Relaxed point defects in GeZn4Te5 (I-4)

Each is one defect in a periodic cell, named by the atoms that it adds and removes. Nearby atoms may have rearranged, and its site needn't be the most stable one. Unless it was free, the lattice is the bulk crystal's, which may come from another functional.

One interstitial H atom (Ge5HTe25Zn20, charge +1), loosely relaxed in r2SCAN+rVV10:
51
Lattice="0 9.7719 0 -9.7719 0 0 -4.886 4.886 15.6304" pbc="T T T"
Ge -9.636 0.052 0.069
Te -3.819 2.843 1.363
Te -5.928 6.944 1.397
Te -9.781 4.888 1.529
Te -1.985 8.766 1.499
Te -7.393 1.21 1.938
H -6.156 1.867 2.906
Zn -2.997 0.966 3.027
Ge -4.898 4.885 3.132
Zn -0.978 6.817 3.058
Zn -8.88 3.097 3.216
Zn -6.728 8.667 3.205
Te -10.892 2.075 4.506
Te -8.747 7.685 4.542
Te -4.815 9.728 4.695
Te -2.805 5.984 4.776
Te -6.989 3.881 4.886
Zn -11.709 3.925 6.212
Ge -9.774 9.794 6.231
Zn -5.885 11.651 6.24
Zn -7.897 5.898 6.309
Zn -3.849 7.873 6.296
Te -3.855 2.795 7.652
Te -5.923 6.984 7.672
Te -9.811 4.87 7.807
Te -11.791 8.733 7.977
Te -7.712 10.797 7.965
Ge -4.9 4.873 9.349
Zn -8.854 2.964 9.371
Zn -10.736 6.768 9.394
Zn -6.792 8.784 9.394
Zn -3.015 10.739 9.382
Te -8.705 7.66 10.831
Te -10.898 11.863 10.826
Te -6.984 3.791 11.033
Te -4.9 9.745 10.981
Te -12.606 5.942 11.062
Zn -11.778 3.923 12.506
Zn -7.911 5.771 12.477
Zn -3.952 7.812 12.517
Ge -9.811 9.755 12.467
Zn -5.939 11.648 12.483
Te -9.823 4.835 14.037
Te -5.93 6.738 13.987
Te -13.772 12.689 13.999
Te -11.91 8.751 14.179
Te -7.709 10.719 14.181
Zn -10.691 6.835 15.503
Zn -6.734 8.714 15.597
Zn -12.792 10.794 15.623
Zn -8.794 12.7 15.559

One interstitial H atom (Ge5HTe25Zn20, charge -1), relaxed in r2SCAN+rVV10:
51
Lattice="0 9.7719 0 -9.7719 0 0 -4.886 4.886 15.6304" pbc="T T T"
Zn -1.932 3.842 0.063
Zn -7.895 5.898 0.051
Zn -3.826 7.874 0.125
Te -3.967 2.749 1.271
Te -5.926 6.935 1.48
Te -9.794 4.897 1.592
Te -1.947 8.806 1.633
Te -7.527 1.133 2.02
Zn -3.049 0.974 2.992
Ge -4.834 4.806 3.085
Zn -1.049 6.859 3.094
Zn -8.86 3.041 3.218
Zn -6.77 8.719 3.243
Te -10.934 2.102 4.524
Te -8.764 7.674 4.602
Te -4.836 9.758 4.726
Te -6.948 3.884 4.85
Te -2.806 5.96 4.847
Ge -9.77 9.824 6.219
Zn -5.868 11.671 6.224
Zn -11.688 3.928 6.251
Zn -7.863 5.876 6.299
Zn -3.856 7.887 6.282
Te -3.864 2.847 7.682
Te -5.903 6.957 7.696
Te -9.767 4.87 7.828
Te -11.778 8.724 7.964
Te -7.666 10.809 7.959
Zn -2.98 10.767 9.334
Zn -8.761 2.976 9.373
Ge -4.827 4.915 9.434
Zn -10.731 6.765 9.412
Zn -6.768 8.78 9.389
Te -8.695 7.681 10.82
Te -10.801 11.821 10.751
Te -4.869 9.808 10.907
Te -6.928 3.826 11.075
Te -12.512 5.957 11.165
Zn -7.825 5.851 12.533
Zn -13.649 7.959 12.501
Ge -9.715 9.797 12.517
Zn -5.86 11.66 12.539
Zn -11.612 13.609 12.502
Te -5.898 7.009 13.892
Te -13.578 12.562 13.905
Te -9.71 4.794 14.061
Te -11.817 8.809 14.193
Te -7.661 10.813 14.266
H -12.762 5.794 14.554
Ge -14.087 5.169 15.424
Zn -11.19 6.537 15.383

One interstitial H atom (Ge5HTe25Zn20, atomic moments summing to 0.6 μB), loosely relaxed in r2SCAN+rVV10:
51
Lattice="0 9.7719 0 -9.7719 0 0 -4.886 4.886 15.6304" pbc="T T T"
Zn -5.875 1.878 0.033
Zn -1.908 3.903 0.065
Zn -7.857 5.856 0.075
Zn -3.806 7.902 0.096
Te -5.898 6.962 1.447
Te -3.85 2.806 1.452
Te -9.783 4.906 1.605
Te -1.866 8.829 1.557
Te -7.677 1.05 1.791
Zn -1.024 6.892 3.083
Zn -2.958 10.66 3.056
Zn -8.855 2.997 3.173
Ge -4.861 4.889 3.165
Zn -6.786 8.735 3.185
Te -10.875 2.068 4.559
Te -8.75 7.698 4.585
Te -4.863 9.768 4.68
Te -6.97 3.831 4.831
Te -2.777 5.981 4.843
Zn -5.843 11.673 6.243
Zn -11.657 3.935 6.252
Zn -7.868 5.87 6.268
Zn -3.901 7.886 6.269
Ge -9.755 9.804 6.272
Te -3.831 2.845 7.679
Te -5.925 6.958 7.689
Te -9.755 4.884 7.835
Te -11.828 8.726 7.969
Te -7.646 10.82 7.98
Zn -8.759 2.985 9.38
Ge -4.874 4.893 9.408
Zn -10.74 6.784 9.404
Zn -6.765 8.784 9.408
Zn -2.978 10.773 9.367
Te -8.707 7.699 10.847
Te -10.798 11.838 10.78
Te -4.86 9.787 10.955
Te -6.955 3.828 11.113
Te -12.558 5.922 11.115
Zn -7.915 5.823 12.544
Zn -13.679 7.872 12.517
Ge -9.801 9.768 12.534
Zn -5.913 11.64 12.534
Zn -11.652 13.632 12.516
Te -5.962 6.971 13.938
Te -13.609 12.53 13.939
Te -9.778 4.841 14.115
Te -7.72 10.788 14.239
H -12.851 5.776 14.292
Te -11.87 8.717 14.253
Ge -14.041 5.182 15.188
